Relaxed structures: C2/c Cu6Sn5(100) on Fm-3m Cu(100)

1 cell of Cu6Sn5(100) on 12 of Cu(100), with [010] along [011]; the film is strained by +4.6% and +2.8% in the plane and −2.7% along its normal. The learned potential PET-MAD placed the film on the substrate, for up to three pairs of terminations. DFT then relaxed up to 6 Å on each side of the interface, with the rest of the substrate held and the rest of the film rigid, and the same atoms of each slab alone.

The interface (120 Cu and 30 Sn atoms), relaxed in r2SCAN+rVV10:
150
Lattice="7.5718 0 0 0 10.0957 0 0 0 40.32" pbc="T T F"
Cu 0 2.523 6.914
Cu 2.524 2.523 6.914
Cu 5.048 2.523 6.914
Cu 0 5.047 6.914
Cu 2.524 5.047 6.914
Cu 5.048 5.047 6.914
Cu 0 7.571 6.914
Cu 2.524 7.571 6.914
Cu 5.048 7.571 6.914
Cu 0 10.095 6.914
Cu 2.524 10.095 6.914
Cu 5.048 10.095 6.914
Cu 1.261 1.261 8.632
Cu 3.785 1.261 8.632
Cu 6.309 1.261 8.632
Cu 1.261 3.784 8.632
Cu 3.785 3.784 8.632
Cu 6.309 3.784 8.632
Cu 1.261 6.308 8.632
Cu 3.785 6.308 8.632
Cu 6.309 6.308 8.632
Cu 1.261 8.832 8.632
Cu 3.785 8.832 8.632
Cu 6.309 8.832 8.632
Cu 0.001 0.001 10.41
Cu 2.525 0.001 10.41
Cu 5.048 0.001 10.41
Cu 0.001 2.525 10.41
Cu 2.525 2.525 10.41
Cu 5.048 2.525 10.41
Cu 0.001 5.049 10.41
Cu 2.525 5.049 10.41
Cu 5.048 5.049 10.41
Cu 0.001 7.573 10.41
Cu 2.525 7.573 10.41
Cu 5.048 7.573 10.41
Cu 1.262 1.262 12.164
Cu 3.786 1.262 12.164
Cu 6.31 1.262 12.164
Cu 1.262 3.786 12.164
Cu 3.786 3.786 12.164
Cu 6.31 3.786 12.164
Cu 1.262 6.31 12.164
Cu 3.786 6.31 12.164
Cu 6.31 6.31 12.164
Cu 1.262 8.834 12.164
Cu 3.786 8.834 12.164
Cu 6.31 8.834 12.164
Cu 5.054 0.007 13.93
Cu 0.001 2.521 13.941
Cu 2.533 2.525 13.949
Cu 5.045 2.537 13.928
Cu 2.518 5.047 13.948
Cu 7.556 5.036 13.945
Cu 5.033 5.055 13.933
Cu 2.532 7.568 13.923
Cu 5.037 7.584 13.939
Cu 7.569 7.561 13.948
Cu 0.003 10.084 13.948
Cu 2.548 10.091 13.934
Cu 1.302 1.237 15.676
Cu 3.833 1.265 15.724
Cu 6.297 1.281 15.702
Cu 1.243 3.768 15.73
Cu 3.782 3.812 15.726
Cu 6.274 3.776 15.726
Cu 1.253 6.277 15.701
Cu 6.261 6.303 15.701
Cu 3.781 6.361 15.726
Cu 1.322 8.797 15.687
Cu 6.272 8.83 15.705
Cu 3.803 8.865 15.765
Cu 0.082 10.044 17.293
Cu 2.53 2.433 17.408
Cu 7.531 7.484 17.38
Cu 7.523 2.462 17.48
Cu 7.5 4.965 17.48
Cu 2.55 5.093 17.465
Cu 5.022 5.142 17.511
Cu 2.471 7.593 17.509
Cu 5.129 0.151 17.589
Cu 4.994 2.662 17.609
Cu 4.994 7.717 17.643
Cu 2.649 10.064 17.621
Cu 1.054 1.051 19.189
Cu 1.077 6.247 19.189
Sn 1.738 3.704 19.44
Cu 6.182 6.252 19.359
Sn 6.934 8.89 19.439
Cu 3.521 1.589 19.583
Cu 4.283 9.298 19.733
Cu 4.559 4.157 19.799
Sn 3.523 6.747 19.809
Sn 6.117 1.85 19.907
Sn 6.984 4.691 21.243
Cu 0.381 7.306 21.245
Sn 2.072 9.726 21.151
Cu 0.833 2.227 21.324
Cu 4.564 0.604 21.901
Cu 4.438 5.569 21.99
Sn 3.327 3.045 22.121
Sn 5.611 8.172 22.17
Sn 1.963 6.124 22.945
Sn 6.98 0.982 23.034
Cu 0.729 8.692 23.214
Cu 0.791 3.66 23.253
Cu 4.686 1.909 24.148
Sn 5.749 4.599 24.096
Cu 4.321 6.957 24.149
Sn 3.259 9.648 24.096
Cu 0.718 0.03 25.214
Sn 2.201 2.557 25.212
Cu 7.055 2.557 25.213
Cu 0.718 5.08 25.213
Cu 1.951 7.604 25.212
Sn 6.804 7.605 25.213
Sn 5.748 0.515 26.331
Cu 4.683 3.201 26.278
Sn 3.257 5.562 26.332
Cu 4.321 8.249 26.278
Cu 0.745 1.449 27.253
Cu 0.69 6.499 27.255
Sn 7.093 4.016 27.474
Sn 1.914 9.063 27.473
Sn 3.307 1.938 28.217
Sn 5.699 6.985 28.215
Cu 4.531 4.502 28.433
Cu 4.475 9.551 28.434
Sn 6.978 0.486 29.381
Cu 0.956 2.75 29.362
Sn 2.036 5.534 29.379
Cu 0.478 7.795 29.364
Cu 3.325 3.464 30.426
Cu 5.685 8.513 30.424
Cu 4.451 0.877 30.485
Sn 6.07 3.454 30.479
Cu 4.557 5.922 30.486
Sn 2.94 8.5 30.477
Cu 0.975 4.11 31.386
Cu 0.465 9.155 31.389
Sn 2.045 1.54 31.738
Sn 6.961 6.586 31.737
Cu 4.629 2.386 32.443
Cu 4.382 7.437 32.441
Sn 3.546 4.841 32.791
Sn 5.458 9.892 32.787
Cu 0.345 0.476 33.336
Cu 1.088 5.525 33.336
Sn 7.132 3.06 33.429
Sn 1.884 8.107 33.427

The strained slab of C2/c Cu6Sn5(100) alone (36 Cu and 30 Sn atoms), relaxed in r2SCAN+rVV10:
66
Lattice="7.5718 0 0 0 10.0957 0 0 0 28" pbc="T T F"
Sn 1.819 3.572 6.722
Sn 7.177 8.622 6.722
Cu 0.759 0.866 7.12
Cu 0.666 5.912 7.121
Sn 5.857 1.561 7.729
Sn 3.14 6.609 7.729
Cu 3.17 1.687 7.933
Cu 4.359 4.001 7.913
Cu 5.827 6.735 7.933
Cu 4.638 9.05 7.913
Sn 6.879 4.507 8.864
Sn 2.117 9.555 8.864
Cu 0.863 2.333 9.008
Cu 0.562 7.382 9.007
Cu 4.528 0.556 9.871
Cu 4.468 5.605 9.871
Sn 3.202 3.124 10.166
Sn 5.794 8.171 10.166
Sn 7.037 1.043 10.802
Sn 1.959 6.092 10.8
Cu 0.661 3.682 11.063
Cu 0.763 8.729 11.063
Cu 4.681 1.893 12.009
Sn 5.743 4.584 11.957
Cu 4.315 6.941 12.01
Sn 3.253 9.633 11.957
Cu 0.712 0.015 13.075
Sn 2.196 2.542 13.073
Cu 7.05 2.542 13.074
Cu 0.713 5.065 13.074
Cu 1.945 7.589 13.073
Sn 6.798 7.59 13.074
Cu 4.678 3.186 14.139
Cu 4.315 8.234 14.139
Sn 5.743 0.5 14.193
Sn 3.251 5.547 14.193
Cu 0.74 1.434 15.115
Cu 0.684 6.484 15.116
Sn 7.087 4.001 15.335
Sn 1.909 9.047 15.335
Sn 3.302 1.923 16.078
Sn 5.694 6.97 16.077
Cu 4.525 4.487 16.295
Cu 4.47 9.536 16.295
Sn 6.973 0.471 17.242
Cu 0.951 2.734 17.223
Sn 2.03 5.519 17.24
Cu 0.473 7.78 17.225
Cu 4.446 0.861 18.347
Cu 3.319 3.448 18.287
Sn 6.064 3.439 18.34
Cu 4.551 5.907 18.348
Sn 2.934 8.485 18.338
Cu 5.68 8.498 18.285
Cu 0.969 4.094 19.248
Cu 0.459 9.139 19.25
Sn 2.039 1.525 19.6
Sn 6.955 6.571 19.598
Cu 4.624 2.371 20.305
Cu 4.377 7.421 20.303
Sn 5.452 9.876 20.649
Sn 3.54 4.825 20.652
Cu 0.339 0.461 21.197
Cu 1.083 5.51 21.197
Sn 7.126 3.045 21.29
Sn 1.878 8.092 21.289

The interface (120 Cu and 30 Sn atoms), relaxed in r2SCAN+rVV10:
150
Lattice="7.5718 0 0 0 10.0957 0 0 0 40.32" pbc="T T F"
Cu 0 2.523 6.798
Cu 2.524 2.523 6.798
Cu 5.048 2.523 6.798
Cu 0 5.047 6.798
Cu 2.524 5.047 6.798
Cu 5.048 5.047 6.798
Cu 0 7.571 6.798
Cu 2.524 7.571 6.798
Cu 5.048 7.571 6.798
Cu 0 10.095 6.798
Cu 2.524 10.095 6.798
Cu 5.048 10.095 6.798
Cu 1.261 1.261 8.516
Cu 3.785 1.261 8.516
Cu 6.309 1.261 8.516
Cu 1.261 3.784 8.516
Cu 3.785 3.784 8.516
Cu 6.309 3.784 8.516
Cu 1.261 6.308 8.516
Cu 3.785 6.308 8.516
Cu 6.309 6.308 8.516
Cu 1.261 8.832 8.516
Cu 3.785 8.832 8.516
Cu 6.309 8.832 8.516
Cu 0.001 0.001 10.293
Cu 2.525 0.001 10.293
Cu 5.048 0.001 10.293
Cu 0.001 2.525 10.293
Cu 2.525 2.525 10.293
Cu 5.048 2.525 10.293
Cu 0.001 5.049 10.293
Cu 2.525 5.049 10.293
Cu 5.048 5.049 10.293
Cu 0.001 7.573 10.293
Cu 2.525 7.573 10.293
Cu 5.048 7.573 10.293
Cu 1.262 1.262 12.047
Cu 3.786 1.262 12.047
Cu 6.31 1.262 12.047
Cu 1.262 3.786 12.047
Cu 3.786 3.786 12.047
Cu 6.31 3.786 12.047
Cu 1.262 6.31 12.047
Cu 3.786 6.31 12.047
Cu 6.31 6.31 12.047
Cu 1.262 8.834 12.047
Cu 3.786 8.834 12.047
Cu 6.31 8.834 12.047
Cu 0.011 0.02 13.817
Cu 0.007 2.531 13.808
Cu 2.516 2.519 13.828
Cu 5.053 2.515 13.823
Cu 2.505 5.041 13.82
Cu 5.047 5.031 13.837
Cu 0.014 5.054 13.818
Cu 0.013 7.582 13.81
Cu 2.511 7.572 13.811
Cu 5.056 7.564 13.837
Cu 2.524 10.094 13.827
Cu 5.049 10.094 13.835
Cu 3.779 1.243 15.61
Cu 1.265 1.303 15.615
Cu 6.339 1.275 15.6
Cu 3.749 3.73 15.586
Cu 1.236 3.823 15.639
Cu 6.357 3.767 15.586
Cu 3.729 6.284 15.557
Cu 6.375 6.304 15.561
Cu 1.257 8.848 15.612
Cu 3.762 8.807 15.582
Cu 6.358 8.857 15.582
Cu 1.263 6.349 15.656
Cu 5.058 4.965 17.176
Cu 5.051 7.512 17.16
Cu 5.082 2.454 17.341
Cu 2.521 10.003 17.334
Cu 5.119 10.059 17.33
Cu 0.065 0.182 17.444
Cu 2.448 2.529 17.413
Cu 2.552 5.06 17.384
Cu 0.007 7.711 17.448
Cu 7.53 2.654 17.493
Cu 7.571 5.217 17.533
Cu 2.497 7.534 17.515
Cu 3.985 3.775 19.036
Cu 4.178 8.651 19.032
Sn 3.483 1.138 19.323
Sn 5.536 6.173 19.318
Sn 1.366 4.097 19.552
Sn 6.84 9.177 19.636
Cu 0.543 1.534 19.714
Cu 0.62 6.714 19.713
Sn 5.622 2.636 20.877
Sn 2.906 7.556 20.909
Cu 4.162 4.884 21.169
Cu 4.548 9.78 21.172
Cu 6.862 0.544 21.925
Cu 0.537 3.005 21.89
Cu 1.718 5.451 21.894
Cu 0.481 8.114 21.889
Sn 2.005 0.514 21.968
Sn 6.612 5.699 22.094
Cu 4.526 1.217 23.052
Sn 2.981 3.458 23.076
Cu 4.01 6.284 23.092
Sn 5.669 8.535 23.142
Cu 0.478 4.509 23.972
Cu 0.534 9.555 23.971
Sn 6.881 2.027 24.192
Sn 1.703 7.073 24.191
Sn 5.488 4.995 24.933
Sn 3.096 10.044 24.934
Cu 4.319 2.512 25.151
Cu 4.264 7.561 25.151
Cu 0.689 0.759 26.128
Sn 1.751 3.45 26.076
Cu 0.323 5.807 26.129
Sn 6.833 8.498 26.076
Cu 3.058 1.408 27.193
Sn 5.776 1.408 27.192
Cu 4.293 3.931 27.193
Sn 2.807 6.455 27.193
Cu 5.525 6.455 27.192
Cu 4.292 8.976 27.194
Cu 0.686 2.052 28.258
Sn 6.831 4.413 28.312
Cu 0.324 7.1 28.258
Sn 1.751 9.461 28.312
Cu 4.246 0.265 29.221
Cu 4.337 5.314 29.223
Sn 3.045 2.888 29.475
Sn 5.537 7.938 29.475
Sn 6.778 0.815 30.133
Sn 1.808 5.862 30.13
Cu 0.526 3.402 30.398
Cu 0.483 8.45 30.398
Cu 4.455 1.626 31.281
Cu 4.133 6.671 31.283
Sn 5.692 4.528 31.449
Sn 2.894 9.578 31.448
Cu 6.762 2.297 32.353
Cu 0.649 5.006 32.367
Cu 1.826 7.342 32.354
Cu 0.37 10.057 32.368
Sn 1.871 2.401 32.524
Sn 6.718 7.45 32.522
Cu 4.338 3.083 33.175
Cu 4.254 8.137 33.169
Sn 5.421 0.378 33.556
Sn 3.168 5.42 33.552

The strained slab of C2/c Cu6Sn5(100) alone (36 Cu and 30 Sn atoms), relaxed in r2SCAN+rVV10:
66
Lattice="7.5718 0 0 0 10.0957 0 0 0 28" pbc="T T F"
Sn 3.141 0.915 6.708
Sn 5.459 6.029 6.703
Cu 3.986 3.459 6.829
Cu 4.57 8.578 6.796
Sn 1.517 4.133 7.315
Sn 7.065 9.166 7.311
Cu 0.622 1.527 7.738
Cu 0.418 6.584 7.741
Sn 5.651 2.439 8.478
Sn 2.977 7.484 8.477
Cu 4.117 4.874 8.776
Cu 4.506 9.902 8.811
Cu 6.87 0.447 9.724
Sn 2.074 0.517 9.71
Cu 0.511 3.085 9.659
Cu 1.751 5.499 9.723
Sn 6.549 5.55 9.71
Cu 0.553 8.141 9.654
Cu 4.565 1.218 10.787
Sn 3.024 3.474 10.792
Cu 4.063 6.255 10.786
Sn 5.619 8.507 10.799
Cu 0.504 4.492 11.708
Cu 0.559 9.538 11.706
Sn 6.907 2.009 11.927
Sn 1.728 7.056 11.926
Sn 5.513 4.978 12.668
Sn 3.121 10.027 12.67
Cu 4.345 2.495 12.887
Cu 4.289 7.544 12.887
Sn 1.777 3.433 13.811
Sn 6.859 8.481 13.812
Cu 0.714 0.742 13.864
Cu 0.349 5.79 13.865
Cu 3.083 1.39 14.929
Sn 5.801 1.39 14.928
Cu 4.318 3.913 14.929
Sn 2.832 6.438 14.928
Cu 5.551 6.437 14.928
Cu 4.318 8.959 14.929
Cu 0.711 2.034 15.993
Sn 6.857 4.395 16.048
Cu 0.349 7.082 15.993
Sn 1.777 9.444 16.047
Cu 4.271 0.248 16.956
Cu 4.362 5.296 16.959
Sn 3.07 2.871 17.211
Sn 5.563 7.92 17.21
Sn 6.803 0.798 17.868
Sn 1.833 5.845 17.866
Cu 0.552 3.385 18.133
Cu 0.509 8.432 18.134
Cu 4.481 1.609 19.016
Cu 4.158 6.653 19.019
Sn 5.718 4.511 19.184
Sn 2.92 9.561 19.184
Cu 6.787 2.28 20.089
Cu 0.674 4.989 20.103
Cu 1.852 7.324 20.089
Cu 0.396 10.04 20.103
Sn 1.896 2.383 20.259
Sn 6.743 7.433 20.258
Cu 4.363 3.065 20.91
Cu 4.279 8.12 20.905
Sn 5.447 0.36 21.291
Sn 3.193 5.403 21.287

The interface (120 Cu and 30 Sn atoms), relaxed in r2SCAN+rVV10:
150
Lattice="7.5718 0 0 0 10.0957 0 0 0 40.32" pbc="T T F"
Cu 0 2.523 6.758
Cu 2.524 2.523 6.758
Cu 5.048 2.523 6.758
Cu 0 5.047 6.758
Cu 2.524 5.047 6.758
Cu 5.048 5.047 6.758
Cu 0 7.571 6.758
Cu 2.524 7.571 6.758
Cu 5.048 7.571 6.758
Cu 0 10.095 6.758
Cu 2.524 10.095 6.758
Cu 5.048 10.095 6.758
Cu 1.261 1.261 8.476
Cu 3.785 1.261 8.476
Cu 6.309 1.261 8.476
Cu 1.261 3.784 8.476
Cu 3.785 3.784 8.476
Cu 6.309 3.784 8.476
Cu 1.261 6.308 8.476
Cu 3.785 6.308 8.476
Cu 6.309 6.308 8.476
Cu 1.261 8.832 8.476
Cu 3.785 8.832 8.476
Cu 6.309 8.832 8.476
Cu 0.001 0.001 10.254
Cu 2.525 0.001 10.254
Cu 5.048 0.001 10.254
Cu 0.001 2.525 10.254
Cu 2.525 2.525 10.254
Cu 5.048 2.525 10.254
Cu 0.001 5.049 10.254
Cu 2.525 5.049 10.254
Cu 5.048 5.049 10.254
Cu 0.001 7.573 10.254
Cu 2.525 7.573 10.254
Cu 5.048 7.573 10.254
Cu 1.262 1.262 12.007
Cu 3.786 1.262 12.007
Cu 6.31 1.262 12.007
Cu 1.262 3.786 12.007
Cu 3.786 3.786 12.007
Cu 6.31 3.786 12.007
Cu 1.262 6.31 12.007
Cu 3.786 6.31 12.007
Cu 6.31 6.31 12.007
Cu 1.262 8.834 12.007
Cu 3.786 8.834 12.007
Cu 6.31 8.834 12.007
Cu 5.027 0.015 13.78
Cu 2.539 2.529 13.769
Cu 5.037 2.535 13.776
Cu 7.568 2.515 13.797
Cu 0.002 5.046 13.796
Cu 2.535 5.05 13.79
Cu 5.038 5.067 13.778
Cu 2.535 7.564 13.79
Cu 5.031 7.579 13.767
Cu 7.562 7.555 13.787
Cu 2.541 10.09 13.772
Cu 7.565 10.077 13.804
Cu 1.321 1.234 15.504
Cu 6.24 1.267 15.538
Cu 1.308 3.763 15.539
Cu 6.274 3.798 15.536
Cu 1.303 8.765 15.533
Cu 6.235 8.807 15.533
Cu 3.775 1.323 15.621
Cu 3.808 3.804 15.592
Cu 1.273 6.283 15.575
Cu 6.271 6.316 15.562
Cu 3.781 6.368 15.593
Cu 3.794 8.89 15.611
Cu 0.065 2.461 17.136
Cu 7.553 9.988 17.097
Cu 2.445 0.02 17.346
Cu 2.543 4.958 17.311
Cu 7.476 4.959 17.279
Cu 7.526 7.511 17.273
Cu 5.105 2.717 17.45
Cu 4.979 5.255 17.417
Cu 2.608 7.606 17.421
Cu 4.972 0.18 17.481
Cu 2.576 2.507 17.519
Cu 5.072 7.738 17.48
Cu 0.756 3.564 19.127
Sn 1.318 6.166 19.145
Cu 0.953 8.866 19.058
Sn 6.898 1.047 19.165
Sn 3.55 9.377 19.631
Cu 4.361 1.808 19.677
Sn 5.562 4.377 19.749
Cu 4.156 6.725 19.654
Sn 6.662 7.556 20.88
Sn 2.173 2.4 20.98
Cu 1.968 7.733 21.107
Cu 6.998 2.609 21.184
Cu 0.52 4.888 21.193
Cu 0.536 9.958 21.19
Cu 4.599 3.152 21.983
Sn 3.128 5.498 22.028
Cu 4.268 8.207 21.979
Sn 5.635 0.523 22.128
Cu 0.731 1.439 23.05
Cu 0.564 6.532 23.008
Sn 6.918 4.03 23.341
Sn 1.879 9.056 23.294
Sn 5.607 7.019 23.95
Sn 3.216 1.972 23.951
Cu 4.439 4.536 24.168
Cu 4.383 9.585 24.168
Sn 6.953 0.426 25.093
Cu 0.809 2.783 25.145
Sn 1.871 5.474 25.093
Cu 0.443 7.831 25.146
Cu 4.412 0.904 26.211
Cu 3.178 3.432 26.21
Sn 5.896 3.432 26.209
Cu 4.412 5.955 26.21
Sn 2.926 8.479 26.21
Cu 5.645 8.479 26.209
Sn 1.871 1.389 27.328
Cu 0.805 4.075 27.275
Sn 6.951 6.436 27.329
Cu 0.443 9.124 27.275
Cu 4.44 2.324 28.25
Cu 4.384 7.373 28.252
Sn 3.215 4.891 28.471
Sn 5.608 9.937 28.47
Sn 6.944 2.831 29.185
Sn 1.882 7.878 29.183
Cu 0.532 0.319 29.394
Cu 0.716 5.368 29.395
Sn 3.038 1.451 30.373
Cu 4.557 3.667 30.407
Sn 5.791 6.497 30.371
Cu 4.268 8.71 30.407
Cu 6.93 4.333 31.327
Cu 1.895 9.381 31.323
Cu 0.496 1.796 31.361
Cu 0.758 6.847 31.362
Sn 2.14 4.462 31.692
Sn 6.686 9.505 31.689
Cu 4.113 0.087 32.405
Cu 4.72 5.135 32.407
Sn 5.491 2.371 32.675
Sn 3.336 7.421 32.678
Cu 0.406 3.246 33.305
Cu 0.854 8.298 33.306
Sn 1.683 0.83 33.59
Sn 7.159 5.875 33.594

The strained slab of C2/c Cu6Sn5(100) alone (36 Cu and 30 Sn atoms), relaxed in r2SCAN+rVV10:
66
Lattice="7.5718 0 0 0 10.0957 0 0 0 28" pbc="T T F"
Sn 0.236 1.112 6.485
Sn 0.959 6.16 6.485
Cu 0.391 3.651 6.891
Cu 0.798 8.698 6.891
Sn 5.5 4.49 7.481
Sn 3.262 9.536 7.482
Cu 4.529 1.69 7.97
Cu 4.23 6.74 7.968
Sn 2.078 2.506 8.669
Sn 6.684 7.552 8.668
Cu 6.818 2.478 8.793
Cu 1.943 7.526 8.794
Cu 0.53 5.032 8.882
Cu 0.661 10.079 8.881
Cu 4.563 3.251 9.825
Cu 4.199 8.297 9.827
Sn 5.752 0.388 9.906
Sn 3.011 5.438 9.907
Cu 0.688 1.478 10.818
Cu 0.503 6.526 10.818
Sn 6.927 3.987 11.011
Sn 1.836 9.035 11.012
Sn 3.186 1.956 11.742
Sn 5.578 7.003 11.74
Cu 4.409 4.52 11.959
Cu 4.354 9.569 11.959
Sn 6.923 0.411 12.883
Cu 0.779 2.767 12.936
Sn 1.841 5.458 12.883
Cu 0.413 7.816 12.937
Cu 4.382 0.889 14.001
Cu 3.148 3.416 14.001
Sn 5.866 3.416 14
Cu 4.383 5.939 14.001
Sn 2.897 8.464 14
Cu 5.615 8.463 14
Sn 1.841 1.374 15.119
Cu 0.776 4.06 15.065
Sn 6.921 6.421 15.12
Cu 0.414 9.108 15.065
Cu 4.41 2.308 16.041
Cu 4.354 7.358 16.043
Sn 3.185 4.875 16.262
Sn 5.579 9.921 16.261
Sn 6.914 2.815 16.976
Sn 1.852 7.862 16.973
Cu 0.503 0.304 17.185
Cu 0.686 5.353 17.186
Sn 3.008 1.436 18.163
Cu 4.527 3.652 18.198
Sn 5.761 6.481 18.162
Cu 4.238 8.695 18.198
Cu 6.901 4.317 19.117
Cu 1.866 9.366 19.113
Cu 0.466 1.78 19.152
Cu 0.729 6.832 19.153
Sn 2.111 4.447 19.482
Sn 6.656 9.489 19.48
Cu 4.084 0.071 20.195
Cu 4.69 5.12 20.198
Sn 5.462 2.355 20.465
Sn 3.307 7.405 20.469
Cu 0.377 3.23 21.096
Cu 0.824 8.282 21.097
Sn 1.653 0.814 21.381
Sn 7.13 5.86 21.385
